Relaxed structures from a DFT study of Ga on Si's site next to interstitial F in Si (Fd-3m)

They can include metastable forms and reference structures, such as a clean host or a free molecule. Learned potentials proposed many of the starting structures, and made any amorphous part.

A periodic cell (FGaSi255), relaxed in HSE06:
257
Lattice="-10.8781 10.8781 10.8781 10.8781 -10.8781 10.8781 10.8781 10.8781 -10.8781" pbc="T T T"
Si 9.519 9.522 -9.515
Si 10.877 8.159 -8.16
Si 9.518 6.802 -6.801
Si 6.797 9.518 -6.797
Si 12.235 9.516 -6.797
Si 9.518 12.227 -6.81
Si 8.154 13.577 -5.459
Si 5.44 5.439 -5.436
Si 10.878 5.444 -5.445
Si 8.157 8.157 -5.438
Si 13.595 8.157 -5.438
Si 10.874 10.874 -5.44
Si 4.08 4.078 -4.077
Si 9.521 4.086 -4.088
Si 14.959 4.081 -4.081
Si 6.8 6.796 -4.076
Si 12.236 6.797 -4.079
Si 4.084 9.515 -4.074
Si 9.515 9.516 -4.079
Si 6.796 12.235 -4.081
Si 10.874 2.73 -2.729
Si 16.318 2.722 -2.719
Si 2.719 5.439 -2.721
Si 8.16 5.436 -2.719
Si 13.597 5.438 -2.719
Si 5.442 8.158 -2.716
Si 10.875 8.157 -2.719
Si 8.156 10.877 -2.72
Si 5.436 13.596 -2.72
Si 2.719 16.317 -2.72
Si 4.084 1.357 -1.357
Si 14.957 1.363 -1.36
Si 1.36 4.079 -1.361
Si 6.803 4.072 -1.357
Si 12.237 4.079 -1.359
Si 4.08 6.798 -1.361
Si 9.516 6.798 -1.36
Si 1.36 9.518 -1.361
Si 6.799 9.518 -1.358
Si 4.075 12.236 -1.362
Si 9.514 12.236 -1.359
Si 1.361 14.957 -1.358
Si 6.796 14.956 -1.362
Si 12.221 9.515 -1.344
Si -0.001 0 0
Si 16.316 0.002 -0.001
Si 2.719 2.719 -0.001
Si 8.169 2.716 0.007
Si 13.599 2.728 0.007
Si 5.44 5.439 -0.001
Si 10.878 5.44 -0.001
Si 2.719 8.159 -0.001
Si 8.158 8.159 0
Si 0 10.875 0.001
Si 5.437 10.879 -0.002
Si 10.87 10.88 0.007
Si 2.714 13.592 0.001
Si 8.156 13.598 -0.002
Si 0.001 16.318 0.003
Si 5.427 16.31 0.005
Si 2.717 19.035 -0.001
Si 4.069 -1.357 1.363
Si 1.357 1.362 1.358
Si 6.715 1.442 1.363
Si 12.243 1.357 1.355
Si 17.675 1.361 1.359
Si 4.047 4.112 1.357
Si 9.514 4.088 1.364
Si 14.963 4.085 1.358
Si 1.348 6.81 1.357
Si 6.796 6.801 1.358
Si 12.238 6.797 1.36
Si -1.358 9.516 1.359
Si 4.078 9.52 1.357
Si 9.516 9.517 1.36
Si 1.356 12.235 1.36
Si 6.798 12.238 1.358
Si 4.072 14.949 1.358
Si -1.358 14.958 1.363
Si 1.36 17.677 1.361
F 8.929 -0.642 2.214
Si 5.438 -2.709 2.715
Si 16.316 -2.721 2.723
Si 2.712 0.003 2.723
Si 13.598 -0.005 2.714
Si 19.033 -0.004 2.716
Si -0.004 2.719 2.716
Si 10.862 2.718 2.718
Si 16.314 2.719 2.718
Si 5.381 2.778 2.744
Si 8.155 5.447 2.723
Si 13.596 5.436 2.719
Si 2.699 5.459 2.721
Si -0.004 8.162 2.721
Si 5.439 8.162 2.716
Si 10.877 8.159 2.717
Si -2.711 10.869 2.722
Si 2.72 10.879 2.718
Si 8.164 10.881 2.713
Si 0.001 13.598 2.721
Si 5.439 13.599 2.717
Si -2.719 16.317 2.721
Si 2.721 16.318 2.719
Si 7.867 0.305 3.04
Si 4.083 -4.077 4.077
Si 14.958 -4.081 4.083
Si 12.241 -1.368 4.071
Si 4.052 1.372 4.092
Si 14.955 1.356 4.076
Si 1.351 4.084 4.075
Si 6.784 4.109 4.094
Si 12.234 4.074 4.077
Si 17.674 4.077 4.076
Si -1.364 6.799 4.078
Si 4.073 6.809 4.076
Si 9.52 6.802 4.081
Si 14.954 6.796 4.078
Si -4.08 9.516 4.08
Si 1.358 9.522 4.078
Si 6.812 9.518 4.066
Si 12.234 9.518 4.077
Si -1.359 12.238 4.08
Si 4.081 12.239 4.076
Si -4.077 14.956 4.081
Si 1.361 14.96 4.078
Si 6.69 -1.347 4.184
Si 9.496 1.491 4.208
Si 5.442 -5.438 5.436
Si 10.872 -5.444 5.447
Si 8.165 -2.708 5.433
Si 13.598 -2.712 5.446
Si 10.861 -0.002 5.434
Si 16.314 -0.002 5.439
Si 2.701 2.73 5.449
Si 13.595 2.716 5.436
Si -0.005 5.437 5.433
Si 10.879 5.442 5.441
Si 16.314 5.437 5.437
Si 5.426 5.46 5.45
Si -2.722 8.156 5.439
Si 2.72 8.164 5.434
Si 8.162 8.162 5.438
Si 13.592 8.159 5.433
Si -5.44 10.876 5.44
Si 0.001 10.88 5.439
Si 5.461 10.881 5.416
Si -2.718 13.598 5.44
Si 2.721 13.6 5.436
Si 5.363 0.028 5.517
Si 8.125 2.814 5.535
Si 9.521 -6.806 6.805
Si 6.804 -4.076 6.791
Si 12.236 -4.079 6.797
Si 4.036 -1.365 6.844
Si 9.513 -1.355 6.806
Si 1.351 1.354 6.803
Si 6.783 1.376 6.832
Si 12.233 1.355 6.792
Si -1.359 4.046 6.766
Si 4.075 4.083 6.803
Si 14.954 4.077 6.797
Si -4.082 6.795 6.796
Si 1.362 6.795 6.789
Si 6.804 6.808 6.803
Si 12.239 6.801 6.799
Si -1.356 9.514 6.795
Si 4.116 9.517 6.762
Si 9.52 9.521 6.8
Si -4.077 12.235 6.798
Si 1.363 12.24 6.796
Si 6.8 12.24 6.798
Si 9.525 4.133 6.854
Si -2.721 5.388 8.109
Si -5.452 8.161 8.148
Si 0.007 8.151 8.147
Si 2.775 10.88 8.103
Si 10.879 -8.163 8.163
Si 8.16 -5.438 8.155
Si 5.44 -2.722 8.16
Si 10.878 -2.72 8.159
Si 2.693 0.001 8.186
Si 8.154 0.004 8.167
Si 13.595 -0.001 8.156
Si -0.005 2.712 8.156
Si 5.425 2.732 8.182
Si 10.88 2.719 8.162
Si 2.718 5.44 8.16
Si 8.156 5.472 8.193
Si 5.446 8.163 8.156
Si 10.878 8.161 8.16
Si -8.156 10.876 8.16
Si -2.716 10.874 8.154
Si 8.159 10.88 8.158
Si -5.436 13.594 8.159
Si -1.361 6.728 9.449
Si 1.439 9.516 9.439
Si 9.518 -9.519 9.521
Si 6.8 -6.796 9.516
Si 4.08 -4.081 9.519
Si 9.517 -4.079 9.517
Si 6.797 -1.362 9.521
Si 4.073 1.355 9.53
Si 9.52 1.361 9.522
Si 1.363 4.067 9.513
Si 6.803 4.085 9.53
Si -6.8 6.799 9.518
Si 4.092 6.794 9.513
Si 9.521 6.82 9.54
Si -9.518 9.52 9.519
Si -4.085 9.511 9.5
Si 6.8 9.523 9.52
Si -1.351 12.238 9.502
Si -2.769 8.046 10.764
Si 0.119 10.913 10.753
Si 8.157 -8.158 10.877
Si 5.443 -5.436 10.878
Si 10.876 -5.439 10.877
Si 2.719 -2.721 10.88
Si 8.16 -2.721 10.879
Si 5.439 -0.004 10.882
Si 2.72 2.713 10.884
Si 8.163 2.718 10.882
Si 0.008 5.425 10.869
Si 5.445 5.437 10.884
Si 2.735 8.148 10.868
Si 8.156 8.17 10.889
Si -5.439 10.868 10.884
Ga -0.942 9.094 11.81
Si 9.516 -6.798 12.236
Si 6.8 -4.078 12.238
Si 4.078 -1.362 12.24
Si 6.815 1.343 12.238
Si 1.357 1.358 12.243
Si 4.12 4.038 12.237
Si -1.356 4.075 12.234
Si 1.451 6.708 12.232
Si -4.084 6.786 12.233
Si 6.8 6.801 12.243
Si 4.082 9.514 12.234
Si 8.156 -5.44 13.596
Si 5.438 -2.722 13.599
Si 2.719 -0.002 13.599
Si 0.001 2.719 13.601
Si 5.465 2.693 13.601
Si -2.715 5.436 13.593
Si 2.782 5.377 13.601
Si 0.131 8.023 13.618
Si -1.36 1.361 14.959
Si 4.081 1.356 14.959
Si -4.077 4.08 14.954
Si 1.362 4.077 14.96
Si -1.35 6.789 14.951
Si 0.001 0.001 16.318
Si -2.719 2.721 16.318
Si 2.72 2.717 16.32
Si 4.071 -1.362 17.668
Si 1.362 1.358 17.68

A periodic cell (FGaSi255), relaxed in DD-r2SCAN (8.5% exact exchange):
257
Lattice="-10.8755 10.8755 10.8755 10.8755 -10.8755 10.8755 10.8755 10.8755 -10.8755" pbc="T T T"
Si 9.517 9.521 -9.512
Si 10.875 8.157 -8.158
Si 9.516 6.8 -6.799
Si 6.795 9.515 -6.796
Si 12.232 9.514 -6.796
Si 9.515 12.225 -6.807
Si 8.152 13.576 -5.456
Si 5.439 5.438 -5.435
Si 10.875 5.442 -5.444
Si 8.155 8.155 -5.437
Si 13.592 8.156 -5.436
Si 10.872 10.872 -5.439
Si 4.079 4.076 -4.077
Si 14.955 4.08 -4.08
Si 6.798 6.794 -4.076
Si 12.233 6.796 -4.078
Si 4.081 9.513 -4.075
Si 9.513 9.514 -4.078
Si 6.794 12.232 -4.081
Si 10.872 2.729 -2.729
Si 16.313 2.721 -2.719
Si 8.158 5.434 -2.718
Si 13.594 5.437 -2.719
Si 5.44 8.155 -2.717
Si 10.873 8.155 -2.719
Si 8.154 10.874 -2.72
Si 5.434 13.593 -2.72
Si 2.718 16.312 -2.72
Si 4.083 1.356 -1.358
Si 14.953 1.362 -1.36
Si 1.359 4.078 -1.361
Si 6.802 4.071 -1.358
Si 12.233 4.077 -1.36
Si 4.079 6.796 -1.361
Si 9.514 6.796 -1.36
Si 6.797 9.515 -1.359
Si 4.074 12.233 -1.362
Si 9.512 12.233 -1.36
Si 1.361 14.953 -1.358
Si 6.794 14.952 -1.362
Si 12.219 9.512 -1.345
Si -0.001 0 0
Si 16.312 0.002 -0.002
Si 2.719 2.718 -0.001
Si 8.169 2.715 0.005
Si 13.593 2.726 0.008
Si 5.439 5.437 -0.002
Si 10.875 5.439 -0.001
Si 2.719 8.157 -0.002
Si 8.156 8.157 -0.001
Si 0 10.872 0
Si 5.436 10.876 -0.003
Si 10.867 10.877 0.006
Si 2.714 13.589 0
Si 8.154 13.594 -0.003
Si 0 16.314 0.002
Si 5.426 16.306 0.004
Si 2.716 19.03 -0.002
Si 4.068 -1.357 1.361
Si 1.357 1.361 1.357
Si 6.723 1.432 1.36
Si 12.235 1.354 1.355
Si 17.671 1.36 1.358
Si 4.05 4.107 1.357
Si 9.512 4.087 1.363
Si 14.957 4.082 1.357
Si 1.35 6.806 1.356
Si 6.795 6.799 1.357
Si 12.235 6.796 1.359
Si -1.358 9.512 1.358
Si 4.077 9.518 1.356
Si 9.514 9.515 1.359
Si 1.356 12.232 1.359
Si 6.796 12.235 1.357
Si 4.071 14.946 1.358
Si -1.358 14.954 1.362
Si 1.36 17.672 1.36
F 8.971 -0.637 2.248
Si 5.436 -2.709 2.713
Si 16.312 -2.72 2.722
Si 2.711 0.003 2.722
Si 13.593 -0.006 2.713
Si 19.029 -0.003 2.716
Si -0.004 2.718 2.715
Si 10.857 2.717 2.718
Si 16.31 2.718 2.717
Si 5.386 2.771 2.741
Si 8.153 5.445 2.722
Si 13.592 5.435 2.718
Si 2.701 5.455 2.72
Si -0.004 8.159 2.72
Si 5.437 8.16 2.715
Si 10.875 8.157 2.716
Si -2.711 10.866 2.721
Si 2.719 10.876 2.717
Si 8.161 10.878 2.712
Si 0.001 13.594 2.719
Si 5.438 13.595 2.716
Si -2.718 16.313 2.72
Si 2.721 16.314 2.718
Si 7.875 0.301 3.037
Si 4.082 -4.076 4.076
Si 14.954 -4.08 4.081
Si 12.233 -1.368 4.066
Si 4.053 1.371 4.09
Si 14.95 1.355 4.074
Si 1.351 4.082 4.074
Si 6.783 4.108 4.093
Si 12.23 4.072 4.075
Si 17.67 4.075 4.075
Si -1.363 6.797 4.076
Si 4.072 6.807 4.074
Si 9.518 6.8 4.079
Si 14.95 6.795 4.077
Si -4.079 9.513 4.078
Si 1.358 9.519 4.076
Si 6.809 9.516 4.065
Si 12.231 9.516 4.075
Si -1.359 12.235 4.079
Si 4.08 12.236 4.074
Si -4.077 14.952 4.079
Si 1.361 14.956 4.076
Si 6.692 -1.347 4.177
Si 9.49 1.496 4.211
Si 10.87 -5.442 5.444
Si 8.165 -2.707 5.429
Si 13.592 -2.711 5.442
Si 10.856 -0.001 5.43
Si 16.31 -0.002 5.437
Si 2.702 2.729 5.446
Si 13.591 2.715 5.434
Si -0.005 5.435 5.432
Si 10.876 5.441 5.439
Si 16.31 5.435 5.435
Si 5.424 5.458 5.448
Si -2.721 8.154 5.437
Si 2.718 8.162 5.432
Si 8.16 8.16 5.436
Si 13.589 8.157 5.431
Si -5.438 10.873 5.438
Si 0.001 10.877 5.437
Si 5.459 10.878 5.416
Si -2.718 13.595 5.438
Si 2.72 13.597 5.434
Si 5.364 0.027 5.512
Si 8.122 2.818 5.537
Si 9.519 -6.804 6.802
Si 6.803 -4.075 6.787
Si 12.233 -4.078 6.795
Si 4.037 -1.364 6.84
Si 9.511 -1.355 6.803
Si 1.352 1.354 6.8
Si 6.78 1.376 6.831
Si 12.229 1.354 6.788
Si -1.359 4.048 6.767
Si 4.074 4.082 6.801
Si 14.95 4.076 6.795
Si -4.081 6.793 6.794
Si 1.362 6.793 6.787
Si 6.802 6.806 6.801
Si 12.236 6.799 6.797
Si -1.356 9.512 6.793
Si 4.113 9.515 6.762
Si 9.517 9.519 6.798
Si -4.076 12.232 6.796
Si 1.363 12.237 6.793
Si 6.798 12.236 6.796
Si -1.357 14.96 6.788
Si 9.523 4.134 6.854
Si -2.72 5.391 8.111
Si 0.007 8.149 8.144
Si -5.451 8.159 8.145
Si 2.772 10.877 8.104
Si 10.876 -8.161 8.16
Si 8.158 -5.437 8.152
Si 13.593 -5.438 8.155
Si 5.439 -2.722 8.157
Si 10.875 -2.719 8.156
Si 2.693 0.001 8.182
Si 8.152 0.004 8.164
Si 13.592 -0.002 8.153
Si -0.004 2.711 8.153
Si 5.424 2.731 8.18
Si 10.877 2.718 8.159
Si 2.717 5.439 8.158
Si 8.154 5.472 8.192
Si 5.445 8.161 8.153
Si 10.876 8.16 8.158
Si -8.155 10.874 8.157
Si -2.716 10.871 8.151
Si 8.157 10.877 8.156
Si -5.435 13.591 8.157
Si 1.436 9.512 9.439
Si 9.516 -9.517 9.518
Si 6.798 -6.794 9.513
Si 4.079 -4.08 9.516
Si 9.515 -4.079 9.514
Si 6.795 -1.362 9.518
Si 12.235 -1.36 9.514
Si 4.071 1.355 9.527
Si 9.518 1.36 9.519
Si 1.362 4.066 9.51
Si 6.802 4.083 9.527
Si -1.361 6.733 9.453
Si -6.798 6.797 9.515
Si 4.092 6.792 9.509
Si 9.519 6.819 9.538
Si -9.516 9.518 9.516
Si -4.085 9.509 9.497
Si 6.798 9.521 9.517
Si -1.35 12.233 9.499
Si -2.768 8.054 10.77
Si 0.112 10.904 10.755
Si 8.155 -8.156 10.873
Si 5.441 -5.436 10.875
Si 10.874 -5.438 10.873
Si 2.719 -2.721 10.876
Si 8.157 -2.72 10.876
Si 5.438 -0.005 10.879
Si 2.719 2.713 10.881
Si 8.161 2.717 10.879
Si 0.009 5.422 10.866
Si 5.444 5.435 10.881
Si 2.736 8.145 10.864
Si 8.154 8.169 10.887
Si -5.438 10.865 10.88
Ga -0.951 9.099 11.815
Si 9.514 -6.797 12.232
Si 6.798 -4.077 12.234
Si 4.077 -1.362 12.237
Si 6.813 1.343 12.235
Si 1.357 1.357 12.239
Si 4.118 4.038 12.233
Si -1.356 4.074 12.23
Si 1.451 6.705 12.226
Si -4.083 6.785 12.231
Si 6.798 6.799 12.24
Si 4.08 9.512 12.23
Si 8.154 -5.439 13.593
Si 5.436 -2.722 13.595
Si 2.718 -0.002 13.595
Si 0 2.718 13.597
Si 5.463 2.693 13.597
Si -2.715 5.434 13.589
Si 2.781 5.376 13.598
Si 0.129 8.021 13.605
Si -1.349 6.789 14.943
Si -1.36 1.36 14.954
Si 4.08 1.356 14.954
Si -4.076 4.078 14.95
Si 1.362 4.075 14.956
Si 0.001 0.001 16.313
Si -2.718 2.72 16.314
Si 2.72 2.715 16.316
Si -5.434 5.439 16.309
Si 4.07 -1.362 17.663
Si 1.361 1.357 17.675

A periodic cell (FGaSi255), relaxed in r2SCAN:
257
Lattice="-10.8885 10.8885 10.8885 10.8885 -10.8885 10.8885 10.8885 10.8885 -10.8885" pbc="T T T"
Si 9.528 9.532 -9.524
Si 10.888 8.167 -8.169
Si 9.527 6.809 -6.808
Si 6.803 9.527 -6.805
Si 12.247 9.525 -6.804
Si 9.527 12.24 -6.816
Si 10.888 5.449 -5.451
Si 8.162 13.592 -5.463
Si 5.446 5.444 -5.442
Si 8.165 8.165 -5.444
Si 13.607 8.165 -5.443
Si 10.885 10.885 -5.446
Si 4.084 4.082 -4.082
Si 14.973 4.085 -4.085
Si 6.807 6.803 -4.081
Si 12.247 6.804 -4.083
Si 4.086 9.524 -4.081
Si 9.524 9.526 -4.083
Si 6.802 12.247 -4.085
Si 10.886 2.733 -2.733
Si 16.333 2.725 -2.722
Si 8.168 5.441 -2.722
Si 13.61 5.444 -2.723
Si 5.446 8.165 -2.721
Si 10.885 8.165 -2.722
Si 8.163 10.887 -2.724
Si 5.441 13.609 -2.723
Si 2.721 16.332 -2.723
Si 4.088 1.358 -1.36
Si 14.971 1.364 -1.362
Si 1.362 4.083 -1.363
Si 6.81 4.076 -1.36
Si 12.248 4.083 -1.362
Si 4.083 6.804 -1.363
Si 9.525 6.804 -1.361
Si 6.805 9.527 -1.361
Si 4.079 12.248 -1.364
Si 9.523 12.248 -1.362
Si 1.362 14.971 -1.36
Si 6.802 14.971 -1.363
Si 12.232 9.524 -1.344
Si -0.001 0 0
Si 16.331 0.002 -0.002
Si 2.722 2.721 -0.001
Si 8.179 2.719 0.004
Si 13.61 2.73 0.007
Si 5.446 5.443 -0.002
Si 10.889 5.446 -0.002
Si 2.722 8.166 -0.003
Si 8.165 8.167 -0.001
Si 0 10.885 0
Si 5.442 10.889 -0.003
Si 10.879 10.89 0.008
Si 2.718 13.606 0
Si 8.164 13.611 -0.003
Si 0 16.333 0.002
Si 5.433 16.328 0.005
Si 2.719 19.054 -0.002
Si 4.073 -1.359 1.363
Si 1.359 1.363 1.359
Si 6.739 1.426 1.359
Si 12.252 1.358 1.357
Si 17.692 1.362 1.359
Si 4.058 4.109 1.359
Si 9.524 4.092 1.364
Si 14.976 4.088 1.359
Si 1.353 6.813 1.357
Si 6.803 6.807 1.359
Si 12.25 6.804 1.361
Si -1.358 9.523 1.36
Si 4.082 9.529 1.358
Si 9.524 9.526 1.361
Si 1.358 12.247 1.361
Si 6.804 12.25 1.358
Si -1.36 14.972 1.363
Si 4.076 14.965 1.359
Si 1.362 17.693 1.362
F 8.971 -0.69 2.292
Si 5.442 -2.711 2.718
Si 16.331 -2.723 2.725
Si 2.715 0.003 2.725
Si 13.61 -0.006 2.716
Si 19.051 -0.002 2.719
Si -0.004 2.722 2.718
Si 10.871 2.722 2.721
Si 16.33 2.721 2.72
Si 5.398 2.769 2.744
Si 13.608 5.442 2.721
Si 2.707 5.46 2.723
Si 8.163 5.452 2.725
Si -0.002 8.168 2.723
Si 5.444 8.169 2.718
Si 10.887 8.167 2.719
Si -2.713 10.878 2.724
Si 2.722 10.889 2.72
Si 8.17 10.891 2.716
Si 0.001 13.611 2.723
Si 5.444 13.612 2.719
Si -2.721 16.333 2.723
Si 2.724 16.334 2.721
Si 7.883 0.296 3.046
Si 4.086 -4.08 4.081
Si 14.972 -4.085 4.086
Si 12.248 -1.371 4.069
Si 4.057 1.373 4.095
Si 14.968 1.357 4.079
Si 1.353 4.088 4.079
Si 6.791 4.112 4.097
Si 12.245 4.078 4.081
Si 17.691 4.08 4.079
Si -1.365 6.805 4.081
Si 4.077 6.815 4.079
Si 9.529 6.808 4.084
Si 14.968 6.803 4.082
Si -4.084 9.525 4.083
Si 1.36 9.531 4.081
Si 6.816 9.528 4.07
Si 12.245 9.527 4.08
Si -1.36 12.25 4.083
Si 4.085 12.251 4.079
Si -4.081 14.97 4.084
Si 1.363 14.974 4.081
Si 6.69 -1.345 4.19
Si 9.502 1.497 4.212
Si 10.882 -5.446 5.449
Si 8.172 -2.708 5.434
Si 13.608 -2.714 5.447
Si 10.869 -0.002 5.434
Si 16.329 -0.001 5.444
Si 13.608 2.718 5.44
Si -0.005 5.443 5.438
Si 10.889 5.448 5.446
Si 16.329 5.442 5.441
Si -2.724 8.164 5.443
Si 2.722 8.171 5.439
Si 8.17 8.17 5.442
Si 13.605 8.167 5.438
Si -5.445 10.886 5.444
Si 0.001 10.89 5.443
Si 5.464 10.892 5.423
Si -2.721 13.611 5.444
Si 2.724 13.613 5.44
Si 5.364 0.029 5.525
Si 2.704 2.733 5.453
Si 8.132 2.819 5.542
Si 5.431 5.464 5.453
Si 9.53 -6.811 6.809
Si 6.812 -4.079 6.795
Si 12.247 -4.082 6.802
Si 9.522 -1.355 6.81
Si 1.353 1.355 6.807
Si 6.788 1.378 6.839
Si 12.244 1.355 6.796
Si -1.36 4.053 6.775
Si 4.079 4.087 6.809
Si 14.968 4.081 6.803
Si -4.086 6.801 6.802
Si 1.363 6.801 6.796
Si 6.811 6.814 6.808
Si 12.251 6.808 6.805
Si -1.358 9.523 6.801
Si 4.116 9.526 6.772
Si 9.528 9.53 6.805
Si -4.081 12.247 6.803
Si 1.365 12.251 6.801
Si 6.806 12.252 6.804
Si -1.359 14.979 6.796
Si 4.038 -1.367 6.852
Si 9.534 4.138 6.861
Si -2.723 5.398 8.121
Si 2.773 10.89 8.116
Si 10.889 -8.17 8.169
Si 8.168 -5.442 8.162
Si 13.61 -5.444 8.164
Si 5.446 -2.725 8.167
Si 10.887 -2.722 8.165
Si 2.694 0.001 8.195
Si 8.162 0.004 8.174
Si 13.608 -0.002 8.162
Si -0.004 2.714 8.162
Si 5.43 2.735 8.19
Si 10.89 2.721 8.168
Si 2.72 5.445 8.167
Si 8.164 5.478 8.201
Si -5.457 8.168 8.154
Si 0.007 8.159 8.155
Si 5.452 8.171 8.162
Si 10.889 8.17 8.167
Si -8.164 10.887 8.167
Si -2.719 10.884 8.161
Si 8.167 10.891 8.165
Si -5.441 13.607 8.166
Si 9.527 -9.528 9.528
Si 6.806 -6.802 9.524
Si 4.084 -4.085 9.527
Si 9.527 -4.083 9.525
Si 6.804 -1.364 9.53
Si 12.249 -1.361 9.525
Si 4.076 1.356 9.539
Si 9.53 1.362 9.53
Si 1.364 4.07 9.52
Si 6.81 4.089 9.539
Si -1.362 6.741 9.464
Si -6.806 6.805 9.526
Si 4.097 6.8 9.52
Si 9.53 6.827 9.549
Si -9.527 9.529 9.527
Si -4.089 9.519 9.507
Si 1.434 9.525 9.455
Si 6.806 9.532 9.528
Si -1.352 12.25 9.509
Si -2.77 8.065 10.782
Si 0.107 10.923 10.772
Si 8.165 -8.165 10.886
Si 5.447 -5.442 10.888
Si 10.887 -5.444 10.886
Si 2.722 -2.723 10.889
Si 8.168 -2.723 10.888
Si 5.445 -0.005 10.892
Si 2.722 2.716 10.894
Si 8.171 2.72 10.892
Si 0.009 5.428 10.878
Si 5.451 5.443 10.894
Si 2.739 8.155 10.877
Si 8.164 8.178 10.9
Si -5.444 10.876 10.892
Ga -0.95 9.111 11.826
Si 9.525 -6.805 12.247
Si 6.806 -4.082 12.249
Si 6.822 1.344 12.249
Si 4.124 4.041 12.248
Si -1.358 4.079 12.245
Si 1.456 6.709 12.239
Si -4.087 6.795 12.246
Si 4.085 9.523 12.245
Si 4.082 -1.364 12.251
Si 1.358 1.359 12.254
Si 6.806 6.808 12.254
Si 8.164 -5.445 13.609
Si 5.443 -2.724 13.611
Si 2.722 -0.002 13.611
Si 0 2.722 13.613
Si 5.471 2.695 13.613
Si -2.718 5.442 13.605
Si 2.786 5.38 13.614
Si 0.134 8.028 13.616
Si -1.361 1.362 14.972
Si 4.085 1.358 14.972
Si -4.08 4.084 14.968
Si 1.363 4.081 14.974
Si -1.35 6.801 14.958
Si 0.001 0.001 16.333
Si -2.721 2.724 16.333
Si 2.723 2.719 16.335
Si -5.441 5.446 16.329
Si 4.075 -1.363 17.684
Si 1.363 1.359 17.696
